Relaxed structures from a DFT study of Ti on Al's site paired with one Al vacancy in Al2Ti (Cmmm)

They can include metastable forms and reference structures, such as a clean host or a free molecule. Learned potentials proposed many of the starting structures, and made any amorphous part.

A periodic cell (Al62Ti33), relaxed in r2SCAN:
95
Lattice="-7.8275 0 7.9828 -7.8275 0 -7.9828 7.8275 -12.0748 0" pbc="T T T"
Al -1.963 -9.997 -5.99
Al -3.908 -8.117 -5.984
Al -3.913 -3.947 -5.983
Al -5.876 -2.078 -5.985
Al -7.838 0 -5.991
Ti -3.925 -10.185 -4.009
Ti 0.013 -10.182 -4.005
Ti -5.87 -7.925 -3.993
Ti -1.955 -7.94 -3.986
Al -3.908 -6.038 -3.994
Al -0.003 -6.038 -3.994
Ti -5.87 -4.151 -3.994
Ti -1.955 -4.136 -4.002
Ti -7.814 -1.893 -4.007
Ti -3.925 -1.89 -3.977
Al -9.785 0 -3.989
Al -5.871 0 -3.997
Al -5.876 -9.997 -2.002
Al -1.951 -10.038 -1.993
Al 1.964 -9.997 -1.997
Al -7.831 -8.121 -1.999
Al -3.913 -8.129 -2.004
Al 0.001 -8.126 -2.009
Al -5.869 -6.038 -1.997
Al -1.955 -6.042 -1.999
Al -3.908 -3.959 -2.004
Al -0.003 -3.954 -1.999
Al -7.827 -3.95 -2.009
Al -5.863 -2.079 -1.997
Al -1.962 -2.079 -1.997
Al -9.778 -2.037 -1.994
Al -11.714 -0.001 -1.981
Al -7.8 -0.001 -1.951
Al -3.977 -0.001 -1.956
Ti -7.842 -10.188 -0.003
Ti -3.954 -10.163 -0.003
Ti 3.921 -10.155 -0.003
Ti 0.043 -10.149 -0.003
Ti -1.956 -7.954 -0.002
Ti -9.785 -7.921 -0.002
Ti -5.872 -7.925 -0.002
Ti 1.961 -7.947 -0.002
Al -11.737 -6.03 -0.002
Al -7.83 -6.026 -0.002
Al -3.91 -6.045 -0.002
Al -0.002 -6.05 -0.002
Ti -1.957 -4.154 -0.002
Ti 1.956 -4.15 -0.002
Ti -9.783 -4.121 -0.003
Ti -5.867 -4.128 -0.003
Ti -11.781 -1.912 -0.002
Ti -7.785 -1.927 -0.001
Ti -3.906 -1.92 -0.002
Ti -0.015 -1.887 -0.002
Al -13.713 0 -0.002
Ti -9.747 -0.001 -0.002
Al -1.99 0 -0.002
Al -7.799 0 1.947
Al -5.876 -9.997 1.997
Al -1.951 -10.038 1.99
Al 1.964 -9.996 1.992
Al -7.831 -8.121 1.994
Al -3.913 -8.129 2
Al 0.001 -8.126 2.005
Al -9.783 -6.033 1.994
Al -5.869 -6.037 1.992
Al -1.955 -6.042 1.994
Al 1.958 -6.038 1.992
Al -3.908 -3.959 1.999
Al -0.003 -3.954 1.995
Al -7.827 -3.949 2.005
Al -5.863 -2.079 1.993
Al -1.962 -2.078 1.993
Al -9.778 -2.038 1.99
Al -11.714 0 1.977
Al -3.977 0 1.952
Ti -3.925 -10.185 4.006
Ti 0.014 -10.182 4.002
Ti -5.87 -7.925 3.988
Ti -1.955 -7.94 3.981
Al -3.909 -6.038 3.989
Al -0.003 -6.038 3.989
Ti -5.87 -4.151 3.99
Ti -1.956 -4.136 3.998
Ti -7.814 -1.893 4.002
Ti -3.925 -1.89 3.973
Al -9.785 0 3.984
Al -5.871 0 3.992
Al -1.962 -9.997 5.985
Al -3.908 -8.117 5.979
Al -5.869 -6.038 5.986
Al -1.955 -6.034 5.984
Al -3.913 -3.947 5.979
Al -5.876 -2.078 5.981
Al -7.838 0 5.987

A periodic cell (Al62Ti33), relaxed in r2SCAN:
95
Lattice="-7.8275 0 7.9828 -7.8275 0 -7.9828 7.8275 -12.0748 0" pbc="T T T"
Al -1.958 -9.995 -5.992
Al -3.909 -8.122 -5.991
Al -1.958 -6.038 -5.989
Al -3.921 -3.952 -5.987
Al -5.883 -2.076 -5.984
Al -7.836 0 -5.993
Ti -3.931 -10.189 -4.003
Ti 0.015 -10.188 -4.003
Ti -5.871 -7.919 -3.994
Ti -1.958 -7.945 -3.985
Al -3.908 -6.037 -3.993
Al -0.007 -6.037 -3.993
Ti -5.872 -4.156 -3.994
Ti -1.958 -4.113 -4.005
Ti -7.812 -1.887 -4.003
Ti -3.955 -1.927 -3.979
Al -9.785 0 -3.986
Al -5.853 0 -3.988
Al -5.876 -10.001 -2.003
Al -1.958 -10.04 -1.982
Al 1.96 -10.001 -2.003
Al -7.828 -8.117 -1.997
Al -3.913 -8.129 -2.001
Al -0.002 -8.128 -2.001
Al -5.872 -6.037 -1.995
Al -1.958 -6.043 -1.998
Al 1.956 -6.037 -1.995
Al -3.915 -3.958 -1.997
Al -0.001 -3.958 -1.997
Al -7.83 -3.947 -2.001
Al -5.867 -2.073 -2.003
Al -1.958 -2.077 -2.024
Al -9.785 -2.035 -1.983
Al -11.712 0 -1.972
Al -7.858 0 -1.972
Al -3.854 0 -2.044
Ti -7.835 -10.186 -0.015
Ti -3.966 -10.16 0.009
Ti 0.05 -10.16 0.009
Ti 3.919 -10.186 -0.015
Ti -1.958 -7.961 0.006
Ti -9.785 -7.929 -0.009
Ti -5.875 -7.923 -0.002
Ti 1.96 -7.923 -0.002
Al -11.736 -6.029 -0.003
Al -7.835 -6.029 -0.003
Al -3.909 -6.046 -0.003
Al -0.007 -6.046 -0.003
Ti -5.868 -4.152 -0.002
Ti 1.952 -4.152 -0.003
Ti -9.785 -4.114 0.005
Ti -1.958 -4.146 -0.009
Ti -11.794 -1.915 0.009
Ti -7.776 -1.915 0.009
Ti -3.908 -1.889 -0.015
Ti -0.007 -1.889 -0.015
Al -13.716 0 -0.006
Al -5.854 0 -0.006
Al -1.958 0 -0.006
Ti -9.785 0 0.053
Al -5.883 -9.999 1.999
Al -1.958 -10.024 2.013
Al 1.968 -9.999 1.999
Al -7.834 -8.122 1.992
Al -3.921 -8.123 1.996
Al 0.005 -8.123 1.996
Al -5.872 -6.037 1.99
Al -1.958 -6.037 1.994
Al 1.956 -6.037 1.99
Al -7.823 -3.952 1.996
Al -3.909 -3.953 1.992
Al -0.007 -3.953 1.992
Al -9.785 -2.051 2.013
Al -5.86 -2.076 1.999
Al -1.958 -2.08 1.991
Al -11.705 -0.001 2.023
Al -7.865 0 2.022
Al -3.907 0 1.989
Ti -3.955 -10.149 4.004
Ti 0.039 -10.149 4.003
Ti -1.958 -7.963 3.978
Ti -5.872 -7.919 3.989
Al -3.908 -6.038 3.99
Al -0.007 -6.038 3.99
Ti -5.871 -4.156 3.989
Ti -1.958 -4.13 3.998
Ti -7.788 -1.927 4.004
Ti -3.931 -1.886 3.979
Al -5.89 0 3.995
Al -7.888 0 5.939
Al -1.958 -9.998 5.959
Al -3.915 -8.117 5.986
Al -1.958 -6.032 5.984
Al -3.913 -3.947 5.981
Al -5.876 -2.074 5.979

A periodic cell (Al62Ti33), relaxed in r2SCAN:
95
Lattice="-7.8275 0 7.9828 -7.8275 0 -7.9828 7.8275 -12.0748 0" pbc="T T T"
Al -1.956 -9.996 -5.995
Al -3.911 -8.119 -5.99
Al -5.87 -6.036 -5.987
Al -3.913 -3.948 -5.985
Al -5.875 -2.062 -5.958
Al -7.785 0.001 -5.954
Ti -3.914 -10.183 -4.008
Ti -0.014 -10.163 -4.007
Ti -5.87 -7.922 -3.993
Ti -1.958 -7.937 -3.984
Al -3.911 -6.034 -3.993
Al -0.002 -6.039 -3.992
Ti -5.871 -4.122 -3.992
Ti -1.956 -4.136 -4.001
Ti -7.841 -1.91 -4.007
Ti -3.9 -1.91 -3.978
Al -9.767 0.001 -3.987
Al -5.876 -9.996 -2.007
Al -1.959 -10.035 -1.988
Al 1.961 -10.011 -2.027
Al -7.83 -8.119 -1.995
Al -3.916 -8.127 -2.001
Al -0.001 -8.125 -2
Al -9.784 -6.032 -1.994
Al -5.871 -6.036 -1.998
Al -1.957 -6.041 -1.994
Al -3.908 -3.953 -1.995
Al -0.003 -3.954 -1.995
Al -7.829 -3.948 -2
Al -5.866 -2.062 -2.027
Al -1.958 -2.077 -1.99
Al -9.786 -2.038 -1.988
Al -11.72 0.001 -1.983
Al -7.812 0.001 -2.014
Al -3.956 0.001 -2.031
Ti -7.821 -10.184 0.004
Ti -3.969 -10.164 0.006
Ti 0.055 -10.164 -0.008
Ti 3.907 -10.184 -0.006
Ti -1.957 -7.956 -0.001
Ti -9.784 -7.92 -0.001
Ti -5.873 -7.928 0.005
Ti 1.959 -7.928 -0.007
Al -11.738 -6.027 -0.001
Al -7.83 -6.027 -0.001
Al -3.911 -6.046 -0.001
Al -0.003 -6.046 -0.001
Ti -1.957 -4.153 -0.001
Ti -9.784 -4.117 -0.001
Ti -5.869 -4.145 -0.007
Ti 1.955 -4.145 0.005
Ti -11.796 -1.909 0.006
Ti -7.772 -1.909 -0.008
Ti -3.92 -1.888 -0.006
Ti 0.006 -1.888 0.004
Al -13.711 0.001 -0.002
Ti -9.784 0.001 -0.001
Al -5.857 0.001 0
Al -1.957 0.001 -0.001
Al -5.875 -10.011 2.025
Al -1.955 -10.034 1.986
Al 1.962 -9.996 2.005
Al -7.833 -8.12 1.993
Al -3.913 -8.125 1.998
Al 0.002 -8.127 1.999
Al -9.784 -6.032 1.992
Al -5.87 -6.037 1.996
Al -1.957 -6.04 1.992
Al -3.911 -3.954 1.993
Al -0.006 -3.953 1.993
Al -7.825 -3.946 1.999
Al -5.866 -2.077 2.005
Al -1.956 -2.077 1.988
Al -9.782 -2.038 1.986
Al -11.757 0.001 2.012
Al -7.849 0.001 1.981
Al -3.907 0.001 1.992
Ti -3.9 -10.163 4.005
Ti 0 -10.183 4.006
Ti -5.871 -7.951 3.99
Ti -1.956 -7.937 3.982
Al -3.911 -6.039 3.99
Al -0.002 -6.034 3.991
Ti -5.871 -4.151 3.99
Ti -1.957 -4.136 3.999
Ti -7.827 -1.889 4.006
Ti -3.914 -1.889 3.975
Al -9.802 0.001 3.985
Al -5.871 0.001 3.99
Al -1.958 -9.996 5.993
Al -3.908 -8.12 5.988
Al -5.871 -6.037 5.984
Al -3.916 -3.946 5.981
Al -5.875 -2.077 5.976
Al -7.834 0.001 5.989

A periodic cell (Al62Ti33), relaxed in r2SCAN:
95
Lattice="-7.8275 0 7.9828 -7.8275 0 -7.9828 7.8275 -12.0748 0" pbc="T T T"
Al -3.891 -6.039 -7.926
Al -0.007 -12.071 -5.988
Al -1.957 -9.968 -5.989
Al -3.894 -8.099 -5.989
Al -3.906 -3.964 -5.989
Al -5.86 -2.096 -5.988
Al 1.954 -12.067 -3.998
Ti -3.907 -10.181 -3.984
Ti -0.007 -10.181 -3.984
Ti -1.957 -7.96 -4.01
Ti -5.872 -7.929 -4
Al -7.832 -6.04 -3.983
Al -3.891 -6.039 -4.05
Ti -5.878 -4.157 -3.993
Ti -1.957 -4.079 -4.012
Ti -7.825 -1.896 -4
Ti -3.921 -1.898 -3.976
Al -9.784 -0.001 -3.997
Al -3.908 -12.071 -1.998
Al -0.006 -12.071 -1.997
Al 3.92 -12.071 -1.997
Al -5.871 -9.986 -1.997
Al -1.957 -9.997 -1.993
Al 1.957 -9.986 -1.997
Al -7.826 -8.115 -1.984
Al -3.915 -8.115 -2.01
Al 0.002 -8.115 -2.01
Al -5.87 -6.043 -1.997
Al -1.956 -6.03 -2.046
Al 1.956 -6.042 -1.997
Al -7.822 -3.958 -1.999
Al -3.919 -3.959 -1.995
Al 0.005 -3.958 -1.994
Al -9.785 -2.076 -2.005
Al -5.871 -2.077 -1.997
Al -1.957 -2.076 -1.989
Al -9.785 -6.03 -1.948
Al -5.874 -12.066 0.004
Al 1.96 -12.067 0.004
Ti -7.835 -10.18 -0.01
Ti -3.917 -10.167 -0.011
Ti 0.003 -10.167 -0.011
Ti 3.92 -10.181 -0.01
Ti -9.785 -7.959 0.015
Ti -5.869 -7.929 0.006
Ti -1.957 -7.923 -0.028
Ti 1.955 -7.929 0.006
Al -3.908 -6.04 -0.011
Al -0.005 -6.04 -0.011
Ti -5.862 -4.157 -0.002
Ti -1.957 -4.151 -0.015
Ti 1.948 -4.156 -0.001
Ti -9.785 -4.079 0.017
Ti -11.75 -1.897 -0.019
Ti -7.82 -1.898 -0.018
Ti -3.916 -1.896 0.007
Ti 0.002 -1.895 0.006
Al -9.785 -0.015 0.021
Al -1.957 -0.001 0.003
Al -7.85 -6.039 0.055
Al 3.921 -12.071 1.994
Al -5.875 -9.983 1.994
Al -1.957 -9.988 1.995
Al 1.961 -9.983 1.994
Al -7.848 -8.098 1.994
Al -3.903 -8.115 1.994
Al -0.01 -8.115 1.995
Al -5.858 -6.035 1.994
Al -1.957 -6.039 1.995
Al 1.944 -6.036 1.994
Al -7.836 -3.963 1.994
Al -3.907 -3.96 1.994
Al -0.007 -3.96 1.995
Ti -9.785 -2.099 1.994
Al -5.881 -2.097 1.994
Al -1.957 -2.089 1.995
Al -11.727 0 1.994
Al -7.842 0 1.994
Al -7.85 -6.039 3.933
Al 1.96 -12.066 3.985
Ti -3.917 -10.167 4
Ti 0.003 -10.166 4
Ti -5.87 -7.929 3.983
Ti -1.957 -7.922 4.017
Al -3.909 -6.04 4
Ti -5.862 -4.157 3.99
Ti -1.957 -4.152 4.004
Ti -7.82 -1.898 4.006
Ti -3.916 -1.896 3.982
Al -9.784 -0.014 3.967
Al -0.006 -12.071 5.986
Al -1.957 -9.997 5.982
Al -3.916 -8.115 5.999
Al -3.919 -3.958 5.984
Al -5.871 -2.077 5.986

A periodic cell (Al62Ti33), relaxed in r2SCAN:
95
Lattice="-7.8275 0 7.9828 -7.8275 0 -7.9828 7.8275 -12.0748 0" pbc="T T T"
Al -1.953 -10.001 -5.993
Al -3.914 -8.121 -5.981
Al -1.955 -6.044 -5.987
Al -3.914 -3.955 -5.995
Al -5.841 -2.064 -5.983
Al -7.808 0.001 -5.986
Ti -3.913 -10.192 -4.013
Ti 0.003 -10.18 -3.977
Ti -5.879 -7.938 -3.99
Ti -1.948 -7.938 -3.989
Al -3.913 -6.049 -3.994
Ti -5.868 -4.164 -3.999
Ti -1.959 -4.164 -3.999
Ti -3.914 -1.965 -3.977
Ti -7.824 -1.893 -3.977
Al -9.782 0.001 -4.004
Al -5.813 0.001 -3.95
Al -5.873 -9.998 -1.995
Al -1.954 -9.998 -1.995
Al 1.98 -10.005 -1.995
Al -7.837 -8.126 -1.996
Al -3.913 -8.122 -2
Al 0.01 -8.126 -1.996
Al -9.784 -6.032 -1.996
Al -5.871 -6.042 -1.996
Al -1.957 -6.042 -1.996
Al -7.817 -3.947 -1.996
Al -3.913 -3.946 -1.99
Al -0.01 -3.947 -1.996
Al -9.781 -2.075 -1.995
Al -5.847 -2.069 -1.995
Al -1.98 -2.069 -1.995
Al -11.741 0.001 -2
Al -7.833 0.001 -1.996
Al -5.837 0.001 -0.054
Al -1.99 0.001 -0.054
Ti -7.842 -10.18 -0.014
Ti -3.914 -10.152 -0.003
Ti 0.015 -10.18 -0.014
Ti 3.914 -10.14 -0.006
Ti -9.786 -7.929 0.005
Ti -5.876 -7.921 0
Ti -1.951 -7.921 0
Ti 1.958 -7.929 0.005
Al -7.827 -6.037 0.002
Al -3.913 -6.037 0
Al 0 -6.037 0.003
Al 3.914 -6.037 0.001
Ti -9.778 -4.153 0
Ti 1.951 -4.153 0
Ti -5.869 -4.145 0.005
Ti -1.958 -4.145 0.004
Ti -11.741 -1.922 -0.003
Ti -7.812 -1.893 -0.014
Ti -3.913 -1.934 -0.006
Ti -0.015 -1.893 -0.013
Al -13.684 0.001 0.023
Al -9.798 0.001 0.024
Al -5.841 -10.009 2
Al -1.986 -10.01 2
Al 1.954 -10.001 1.989
Al -7.819 -8.134 1.995
Al -3.913 -8.119 1.987
Al -0.008 -8.134 1.995
Al -5.872 -6.029 1.996
Al -1.955 -6.029 1.996
Al 1.956 -6.045 1.996
Al -3.913 -3.953 2.002
Al -7.835 -3.94 1.995
Al 0.009 -3.94 1.995
Al -9.813 -2.064 2
Al -5.874 -2.073 1.989
Al -1.953 -2.073 1.99
Ti -11.741 0.001 2.036
Al -7.846 0.001 1.997
Al -3.913 0.001 1.952
Ti -0.003 -10.18 4.006
Ti -3.913 -10.109 4.006
Ti -5.868 -7.91 3.984
Ti -1.959 -7.91 3.984
Al -7.827 -6.037 3.989
Al -3.913 -6.025 3.989
Al 0 -6.037 3.989
Ti -5.879 -4.136 3.993
Ti -1.948 -4.136 3.993
Ti -7.83 -1.894 4.006
Ti -3.913 -1.881 3.97
Al -9.842 0.001 4.032
Al -5.873 0.001 3.979
Al -1.98 -10.005 5.987
Al -3.913 -8.127 5.992
Al -5.871 -6.032 5.987
Al -3.913 -3.951 5.983
Al -5.873 -2.075 5.987
Al -7.821 0.001 5.987

A periodic cell (Al62Ti33), relaxed in r2SCAN:
95
Lattice="-7.8275 0 7.9828 -7.8275 0 -7.9828 7.8275 -12.0748 0" pbc="T T T"
Al -1.959 -9.998 -5.994
Al -3.91 -8.128 -5.99
Al -1.958 -6.046 -5.989
Al -3.922 -3.957 -5.979
Al -5.861 -2.074 -5.98
Al -7.839 0.001 -5.988
Ti -3.918 -10.184 -3.986
Ti 0.004 -10.187 -4.004
Ti -5.875 -7.924 -3.992
Ti -1.954 -7.948 -3.987
Al -7.831 -6.03 -3.991
Al -3.911 -6.044 -3.995
Al -0.004 -6.042 -3.991
Ti -5.867 -4.149 -3.983
Ti -1.961 -4.149 -3.995
Ti -7.824 -1.886 -4.004
Ti -3.918 -1.927 -4.012
Al -9.789 0.001 -3.983
Al -5.853 0.001 -4.029
Al -5.876 -9.992 -2.003
Al -1.961 -10.044 -1.964
Al 1.957 -10.004 -2.01
Al -7.83 -8.116 -2
Al -3.913 -8.112 -2.01
Al -0.004 -8.134 -1.998
Al -9.782 -6.03 -1.997
Al -5.875 -6.031 -1.998
Al -1.955 -6.042 -1.997
Al 1.953 -6.041 -1.998
Al -3.911 -3.958 -1.996
Al -0.003 -3.956 -2
Al -7.832 -3.938 -1.998
Al -5.871 -2.069 -2.01
Al -1.952 -2.081 -2.01
Al -9.789 -2.028 -1.964
Al -7.88 0.001 -1.96
Al -3.898 0.001 -2.049
Al -11.711 0.001 -1.936
Ti -7.81 -10.19 0.001
Ti 0.025 -10.179 0.018
Ti 3.92 -10.19 -0.025
Ti -3.967 -10.084 -0.004
Ti -9.781 -7.929 -0.005
Ti -5.871 -7.915 -0.009
Ti -1.961 -7.939 -0.003
Ti 1.957 -7.931 -0.005
Al -11.738 -6.038 -0.001
Al -7.832 -6.027 -0.003
Al -3.91 -6.034 -0.001
Al -0.004 -6.045 -0.003
Ti 1.957 -4.158 -0.01
Ti -9.788 -4.134 -0.002
Ti -5.871 -4.141 -0.005
Ti -1.953 -4.143 -0.005
Ti -11.795 -1.988 -0.004
Ti -7.803 -1.894 0.018
Ti -3.908 -1.882 -0.025
Ti 0.017 -1.883 0.001
Al -5.853 0.001 -0.014
Al -1.95 0.001 -0.011
Al -13.644 0.001 0.064
Ti -9.877 0.001 0.162
Al -5.861 -9.999 2.002
Al -1.972 -9.979 2.004
Al 1.968 -9.997 2
Al -7.823 -8.13 1.992
Al -3.922 -8.115 2.004
Al 0.002 -8.123 2.001
Al -5.869 -6.031 1.994
Al -1.958 -6.027 1.994
Al 1.959 -6.042 1.994
Al -7.825 -3.949 2.001
Al -3.91 -3.944 1.993
Al 0.004 -3.943 1.992
Al -9.799 -2.094 2.004
Al -5.859 -2.075 2
Al -1.959 -2.075 1.989
Al -7.805 0.001 1.992
Al -3.907 0.001 1.991
Al -9.809 0.001 3.885
Ti 0.015 -10.178 3.999
Ti -3.918 -10.146 3.971
Ti -5.867 -7.923 3.999
Ti -1.961 -7.923 3.988
Al -3.911 -6.028 3.988
Ti -5.875 -4.149 3.991
Ti -1.954 -4.124 3.995
Ti -7.812 -1.894 3.999
Ti -3.918 -1.888 3.997
Al -5.861 0.001 4.002
Al -1.952 -9.991 5.972
Al -3.911 -8.114 5.987
Al -3.913 -3.961 5.973
Al -5.876 -2.08 5.98
Al -7.824 0.001 5.982

A periodic cell (Al62Ti33), relaxed in r2SCAN:
95
Lattice="-7.8275 0 7.9828 -7.8275 0 -7.9828 7.8275 -12.0748 0" pbc="T T T"
Al -1.959 -10.003 -5.987
Al -3.928 -8.142 -5.987
Al -1.96 -6.051 -5.987
Al -3.903 -3.937 -5.987
Al -5.834 -2.048 -5.987
Al -7.824 0 -5.987
Ti -3.931 -10.191 -4.002
Ti -0.006 -10.185 -3.97
Ti -5.887 -7.931 -3.983
Ti -1.96 -7.938 -3.992
Al -3.916 -6.044 -3.995
Al -0.001 -6.045 -3.997
Ti -5.867 -4.152 -3.997
Ti -1.951 -4.163 -3.984
Ti -7.833 -1.889 -3.971
Ti -3.902 -1.925 -3.979
Al -9.788 0 -3.991
Al -5.848 0 -4.022
Al -5.874 -9.994 -1.995
Al -1.958 -9.994 -1.997
Al 1.954 -9.994 -1.997
Al -7.828 -8.107 -1.985
Al -3.916 -8.115 -2
Al -0.001 -8.107 -2.007
Al -5.872 -6.037 -1.996
Al -1.959 -6.037 -1.996
Al 1.955 -6.037 -1.996
Al -7.828 -3.968 -2.007
Al -3.916 -3.96 -1.992
Al -0.001 -3.968 -1.985
Al -9.785 -2.081 -1.998
Al -5.874 -2.081 -1.997
Al -1.958 -2.081 -1.994
Al -11.75 0 -2.001
Al -7.823 0 -1.963
Al -3.923 0 -1.991
Ti -7.833 -10.185 -0.021
Ti -3.902 -10.15 -0.013
Ti 3.897 -10.191 0.01
Ti 0.007 -10.123 -0.015
Ti -9.787 -7.938 0
Ti -5.867 -7.923 0.005
Ti -1.951 -7.911 -0.008
Ti 1.941 -7.931 -0.009
Al -7.829 -6.045 0.005
Al -3.916 -6.031 0.003
Al -0.001 -6.03 0.005
Al 3.912 -6.044 0.003
Ti -9.778 -4.163 -0.007
Ti 1.961 -4.152 0.006
Ti -5.887 -4.144 -0.009
Ti -1.96 -4.137 0
Ti -7.82 -1.952 -0.016
Ti -11.729 -1.925 -0.013
Ti -3.931 -1.884 0.01
Ti -0.006 -1.889 -0.021
Al -13.676 0 0.031
Al -9.76 0 0.017
Al -1.961 0 -0.001
Al -5.916 0 0.058
Al -5.834 -10.027 1.996
Al -1.957 -10.003 1.996
Al 1.917 -10.018 1.995
Al -7.82 -8.145 1.996
Al -3.903 -8.138 1.996
Al -0.012 -8.148 1.996
Al -5.872 -6.035 1.996
Al -1.959 -6.024 1.996
Al 1.955 -6.04 1.996
Al -7.839 -3.927 1.996
Al -3.928 -3.933 1.996
Al 0.008 -3.93 1.996
Al -9.784 -2.072 1.996
Al -5.91 -2.057 1.996
Al -1.959 -2.072 1.996
Ti -11.658 0 1.995
Al -3.909 0 1.995
Al -5.916 0 3.933
Ti -3.902 -10.15 4.004
Ti 0.008 -10.123 4.006
Ti -5.867 -7.923 3.986
Ti -1.951 -7.912 3.999
Al -3.916 -6.031 3.988
Al -0.001 -6.03 3.986
Ti -5.887 -4.144 4
Ti -1.96 -4.137 3.991
Ti -7.82 -1.952 4.007
Ti -3.931 -1.884 3.981
Al -9.76 0 3.974
Al -1.958 -9.994 5.989
Al -3.916 -8.115 5.991
Al -1.959 -6.037 5.987
Al -3.916 -3.96 5.983
Al -5.874 -2.081 5.988
Al -7.823 0 5.954

A periodic cell (Al62Ti33), relaxed in r2SCAN:
95
Lattice="-7.8275 0 7.9828 -7.8275 0 -7.9828 7.8275 -12.0748 0" pbc="T T T"
Al -1.962 -10 -5.988
Al -3.918 -8.134 -5.984
Al -1.956 -6.051 -5.988
Al -3.916 -3.964 -5.982
Al -5.821 -2.039 -5.996
Al -7.823 0.001 -5.994
Ti -3.914 -10.194 -3.971
Ti 0 -10.184 -3.997
Ti -5.878 -7.93 -3.989
Ti -1.953 -7.933 -3.989
Al -3.914 -6.042 -3.996
Ti -1.954 -4.161 -3.989
Ti -5.87 -4.15 -4.001
Ti -7.828 -1.889 -3.996
Ti -3.898 -1.908 -4.004
Al -9.782 0.001 -3.996
Al -5.838 0.001 -4.047
Al -0.047 -12.073 -1.975
Al -5.872 -9.995 -1.992
Al -1.952 -9.981 -1.99
Al 1.948 -10.005 -2.005
Al -7.826 -8.117 -1.994
Al -3.916 -8.105 -2.008
Al 0.006 -8.119 -2.003
Al -5.873 -6.031 -2
Al -1.955 -6.032 -1.997
Al 1.954 -6.041 -2
Al -7.822 -3.954 -2.003
Al 0.001 -3.955 -1.994
Al -3.917 -3.948 -1.998
Al -9.779 -2.092 -1.99
Al -5.88 -2.068 -2.005
Al -1.956 -2.078 -1.994
Al -3.929 0.001 -1.996
Al -3.831 -12.073 -1.915
Al 1.915 -12.073 0.01
Ti -7.823 -10.182 -0.005
Ti -0.01 -10.168 -0.003
Ti 3.891 -10.194 0.003
Ti -3.925 -10.093 -0.016
Ti -9.784 -7.937 -0.004
Ti -5.866 -7.914 0.004
Ti -1.954 -7.918 -0.008
Ti 1.95 -7.933 -0.002
Al -7.827 -6.04 0
Al -3.914 -6.024 0.001
Al 0.001 -6.033 0.001
Al 3.914 -6.048 0.001
Ti -9.78 -4.155 -0.008
Ti 1.962 -4.158 0.004
Ti -5.878 -4.139 -0.002
Ti -1.956 -4.135 -0.004
Ti -11.752 -1.979 -0.015
Ti -7.838 -1.903 -0.004
Ti -3.936 -1.879 0.003
Ti 0.004 -1.89 -0.005
Al -13.654 0.001 0.029
Al -1.963 0.001 0.002
Ti -3.727 -12.073 1.888
Al -5.821 -10.033 1.986
Al 1.942 -10.005 1.999
Al -1.969 -9.943 1.991
Al -7.819 -8.138 1.994
Al -3.917 -8.109 2.001
Al 0 -8.118 1.997
Al -5.868 -6.029 1.996
Al -1.956 -6.021 1.995
Al 1.96 -6.044 1.996
Al -7.827 -3.955 1.997
Al -3.918 -3.938 1.999
Al 0.008 -3.935 1.994
Al -9.797 -2.129 1.991
Al -5.885 -2.068 1.999
Al -1.962 -2.073 1.995
Al -7.954 0.001 1.965
Al -3.921 0.001 2.002
Ti -3.898 -10.165 3.98
Ti 0.011 -10.174 4.005
Ti -5.87 -7.923 3.982
Ti -1.954 -7.912 3.994
Al -7.826 -6.04 3.988
Al -3.915 -6.03 3.987
Al 0.001 -6.033 3.988
Ti -5.878 -4.142 3.994
Ti -1.953 -4.14 3.994
Ti -7.816 -1.899 4.005
Ti -3.914 -1.88 4.012
Al -9.784 0.001 4.022
Al -5.875 0.001 3.997
Al -1.956 -9.995 5.989
Al -3.917 -8.124 5.985
Al -1.955 -6.041 5.986
Al -3.916 -3.967 5.975
Al -5.872 -2.077 5.991
Al -7.816 0.001 5.995
